Relaxed structures: Fm-3m LiCl(100) on Fd-3m Bi2Sn2O7(110)

6 cells of LiCl(100) on 1 of Bi2Sn2O7(110), with [011] along [1-10]; the film is strained by +4.4% and −1.6% in the plane and −0.8% along its normal. The learned potential PET-MAD placed the film on the substrate, for up to three pairs of terminations. DFT then relaxed up to 6 Å on each side of the interface, with the rest of the substrate held and the rest of the film rigid, and the same atoms of each slab alone.

The interface (20 Bi, 48 Cl, 48 Li, 70 O and 20 Sn atoms), relaxed in r2SCAN+rVV10:
206
Lattice="7.5026 0 0 0 10.6103 0 0 0 53.76" pbc="T T F"
O 1.162 7.92 7.205
O 5.667 8.4 7.275
Bi 3.982 9.717 7.591
Sn 7.355 9.354 7.758
O 1.327 0.117 7.955
O 5.915 0.245 8.018
Bi 1.624 6.994 9.029
O 3.705 0.93 9.15
O 3.426 8.52 9.264
O 4.085 4.672 9.481
Sn 1.729 1.243 9.559
O 7.471 2.264 9.579
O 7.377 5.555 9.625
O 0.13 8.498 9.59
Sn 5.66 1.369 9.67
Bi 5.396 6.329 9.704
O 2.171 2.694 10.956
O 1.603 10.588 11.128
O 5.955 10.568 11.065
O 5.252 2.572 11.203
Bi 0.252 4.082 11.294
Sn 3.759 3.959 11.364
Bi 3.635 9.12 11.496
Sn 7.491 9.263 11.475
O 5.225 5.378 11.744
O 2.199 5.226 11.809
O 1.601 8.015 11.817
O 5.96 7.955 11.784
O 3.751 0 13.303
Bi 1.876 1.326 13.303
Bi 5.627 1.326 13.303
O 0 2.653 13.303
O 3.751 3.116 13.303
O 0 5.769 13.303
Sn 1.876 6.631 13.303
Sn 5.627 6.631 13.303
O 3.751 7.494 13.303
O 0 10.147 13.303
O 2.203 5.305 14.851
O 5.299 5.305 14.851
O 1.548 7.958 14.851
O 5.955 7.958 14.851
Bi 0 3.979 15.179
Sn 3.751 3.979 15.179
Sn 0 9.284 15.179
Bi 3.751 9.284 15.179
O 1.548 0 15.507
O 5.955 0 15.507
O 2.203 2.653 15.507
O 5.299 2.653 15.507
O 3.751 0.463 17.055
Sn 1.876 1.326 17.055
Sn 5.627 1.326 17.055
O 0 2.189 17.055
O 3.751 4.842 17.055
O 0 5.305 17.055
Bi 1.876 6.631 17.055
Bi 5.627 6.631 17.055
O 3.751 7.958 17.055
O 0 8.421 17.055
O 1.548 0 18.602
O 5.955 0 18.602
O 2.203 2.653 18.602
O 5.299 2.653 18.602
Bi 0 3.979 18.93
Sn 3.751 3.979 18.93
Sn 0 9.284 18.93
Bi 3.751 9.284 18.93
O 2.203 5.305 19.258
O 5.299 5.305 19.258
O 1.548 7.958 19.258
O 5.955 7.958 19.258
Bi 1.684 1.152 20.71
Bi 5.441 1.589 20.848
O 7.384 2.619 20.788
O 0.007 5.772 20.763
Sn 1.859 6.601 20.807
Sn 5.673 6.614 20.785
O 3.761 7.453 20.831
O 0.141 10.121 20.802
O 3.597 10.55 20.794
O 3.854 3.229 20.876
O 2.195 5.232 22.31
O 1.597 7.987 22.309
O 5.992 8.004 22.268
O 5.248 5.433 22.408
Bi 3.756 9.06 22.517
Sn 0.028 9.277 22.668
Sn 3.777 4.048 22.836
Bi 0.287 4.015 22.925
O 1.547 0.051 23.017
O 5.235 2.612 23.006
O 5.96 10.536 23.052
O 2.201 2.848 23.407
Sn 5.687 1.303 24.457
Bi 5.494 6.37 24.465
Sn 1.78 1.256 24.594
O 7.474 2.214 24.574
O 7.45 5.409 24.559
O 3.601 8.19 24.644
O 0.221 8.529 24.568
O 4.043 4.844 24.689
O 3.748 0.853 24.89
Bi 1.715 6.92 24.955
O 5.977 0.117 26.077
O 1.392 0.222 26.283
Bi 4.053 9.517 26.343
Sn 7.471 9.318 26.449
O 1.463 7.979 26.825
O 5.783 8.207 26.783
Li 1.619 0.959 28.135
Cl 3.601 2.459 28.611
Li 5.581 7.588 28.602
Cl 7.348 2.564 28.729
Cl 3.656 5.98 28.668
Li 1.776 7.587 28.67
Cl 7.391 5.963 28.846
Li 5.511 4.272 28.936
Cl 7.46 9.782 28.94
Li 5.506 0.91 29.045
Li 1.76 4.253 28.977
Cl 3.706 9.602 29.116
Li 3.687 6.076 31.331
Li 7.377 6.061 31.344
Cl 5.55 0.773 31.428
Li 3.587 2.453 31.372
Li 7.455 2.47 31.354
Cl 5.484 4.249 31.361
Cl 1.795 4.256 31.373
Cl 1.774 7.777 31.365
Cl 5.564 7.795 31.381
Cl 1.769 0.747 31.453
Li 3.606 9.568 31.486
Li 7.462 9.556 31.492
Li 1.78 0.73 33.914
Li 5.531 0.73 33.914
Cl 3.655 2.498 33.914
Cl 7.407 2.498 33.914
Li 1.78 4.267 33.914
Li 5.531 4.267 33.914
Cl 3.655 6.035 33.914
Cl 7.407 6.035 33.914
Li 1.78 7.803 33.914
Li 5.531 7.803 33.914
Cl 3.655 9.572 33.914
Cl 7.407 9.572 33.914
Cl 1.78 0.73 36.435
Cl 5.531 0.73 36.435
Li 3.655 2.498 36.435
Li 7.407 2.498 36.435
Cl 1.78 4.267 36.435
Cl 5.531 4.267 36.435
Li 3.655 6.035 36.435
Li 7.407 6.035 36.435
Cl 1.78 7.803 36.435
Cl 5.531 7.803 36.435
Li 3.655 9.572 36.435
Li 7.407 9.572 36.435
Li 1.78 0.73 38.956
Li 5.531 0.73 38.956
Cl 3.655 2.498 38.956
Cl 7.407 2.498 38.956
Li 1.78 4.267 38.956
Li 5.531 4.267 38.956
Cl 3.655 6.035 38.956
Cl 7.407 6.035 38.956
Li 1.78 7.803 38.956
Li 5.531 7.803 38.956
Cl 3.655 9.572 38.956
Cl 7.407 9.572 38.956
Cl 1.78 0.73 41.477
Cl 5.531 0.73 41.477
Li 3.655 2.498 41.477
Li 7.407 2.498 41.477
Cl 1.78 4.267 41.477
Cl 5.531 4.267 41.477
Li 3.655 6.035 41.477
Li 7.407 6.035 41.477
Cl 1.78 7.803 41.477
Cl 5.531 7.803 41.477
Li 3.655 9.572 41.477
Li 7.407 9.572 41.477
Li 1.79 0.737 44.035
Li 5.541 0.737 44.035
Cl 3.654 2.496 43.97
Cl 7.405 2.496 43.97
Li 1.79 4.274 44.035
Li 5.541 4.274 44.035
Cl 3.654 6.033 43.97
Cl 7.405 6.033 43.97
Li 1.79 7.811 44.035
Li 5.541 7.811 44.035
Cl 3.654 9.569 43.97
Cl 7.405 9.569 43.97
Li 3.658 2.501 46.381
Li 7.409 2.501 46.381
Li 3.658 6.037 46.381
Li 7.409 6.037 46.381
Li 3.658 9.574 46.381
Li 7.409 9.574 46.381
Cl 1.782 0.727 46.553
Cl 5.533 0.727 46.553
Cl 1.782 4.263 46.553
Cl 5.533 4.263 46.553
Cl 1.782 7.8 46.553
Cl 5.533 7.8 46.553

The strained slab of Fm-3m LiCl(100) alone (48 Cl and 48 Li atoms), relaxed in r2SCAN+rVV10:
96
Lattice="7.5026 0 0 0 10.6103 0 0 0 30.72" pbc="T T F"
Cl 3.663 2.493 6.504
Cl 7.408 2.496 6.504
Cl 3.664 6.033 6.505
Cl 7.416 6.03 6.503
Cl 3.663 9.565 6.505
Cl 7.419 9.572 6.502
Li 1.776 0.723 6.681
Li 5.531 0.753 6.685
Li 1.797 4.269 6.686
Li 5.546 4.268 6.686
Li 1.799 7.794 6.684
Li 5.557 7.806 6.681
Li 3.655 2.497 9.016
Li 7.414 2.496 9.016
Li 3.671 6.033 9.018
Li 7.408 6.04 9.015
Li 3.657 9.574 8.999
Li 7.412 9.57 9.013
Cl 1.786 0.73 9.082
Cl 5.539 0.728 9.085
Cl 1.788 4.264 9.085
Cl 5.538 4.267 9.085
Cl 1.787 7.802 9.086
Cl 5.541 7.798 9.084
Li 1.788 0.73 11.579
Li 5.539 0.73 11.579
Cl 3.663 2.498 11.579
Cl 7.415 2.498 11.579
Li 1.788 4.267 11.579
Li 5.539 4.267 11.579
Cl 3.663 6.035 11.579
Cl 7.415 6.035 11.579
Li 1.788 7.803 11.579
Li 5.539 7.803 11.579
Cl 3.663 9.572 11.579
Cl 7.415 9.572 11.579
Cl 1.788 0.73 14.1
Cl 5.539 0.73 14.1
Li 3.663 2.498 14.1
Li 7.415 2.498 14.1
Cl 1.788 4.267 14.1
Cl 5.539 4.267 14.1
Li 3.663 6.035 14.1
Li 7.415 6.035 14.1
Cl 1.788 7.803 14.1
Cl 5.539 7.803 14.1
Li 3.663 9.572 14.1
Li 7.415 9.572 14.1
Li 1.788 0.73 16.621
Li 5.539 0.73 16.621
Cl 3.663 2.498 16.621
Cl 7.415 2.498 16.621
Li 1.788 4.267 16.621
Li 5.539 4.267 16.621
Cl 3.663 6.035 16.621
Cl 7.415 6.035 16.621
Li 1.788 7.803 16.621
Li 5.539 7.803 16.621
Cl 3.663 9.572 16.621
Cl 7.415 9.572 16.621
Cl 1.788 0.73 19.142
Cl 5.539 0.73 19.142
Li 3.663 2.498 19.142
Li 7.415 2.498 19.142
Cl 1.788 4.267 19.142
Cl 5.539 4.267 19.142
Li 3.663 6.035 19.142
Li 7.415 6.035 19.142
Cl 1.788 7.803 19.142
Cl 5.539 7.803 19.142
Li 3.663 9.572 19.142
Li 7.415 9.572 19.142
Cl 3.662 2.496 21.634
Cl 7.413 2.496 21.634
Cl 3.662 6.033 21.634
Cl 7.413 6.033 21.634
Cl 3.662 9.569 21.634
Cl 7.413 9.569 21.634
Li 1.797 0.737 21.7
Li 5.548 0.737 21.7
Li 1.797 4.274 21.7
Li 5.548 4.274 21.7
Li 1.797 7.811 21.7
Li 5.548 7.811 21.7
Li 3.665 2.501 24.045
Li 7.417 2.501 24.045
Li 3.665 6.037 24.045
Li 7.417 6.037 24.045
Li 3.665 9.574 24.045
Li 7.417 9.574 24.045
Cl 1.79 0.727 24.218
Cl 5.541 0.727 24.218
Cl 1.79 4.263 24.218
Cl 5.541 4.263 24.218
Cl 1.79 7.8 24.218
Cl 5.541 7.8 24.218
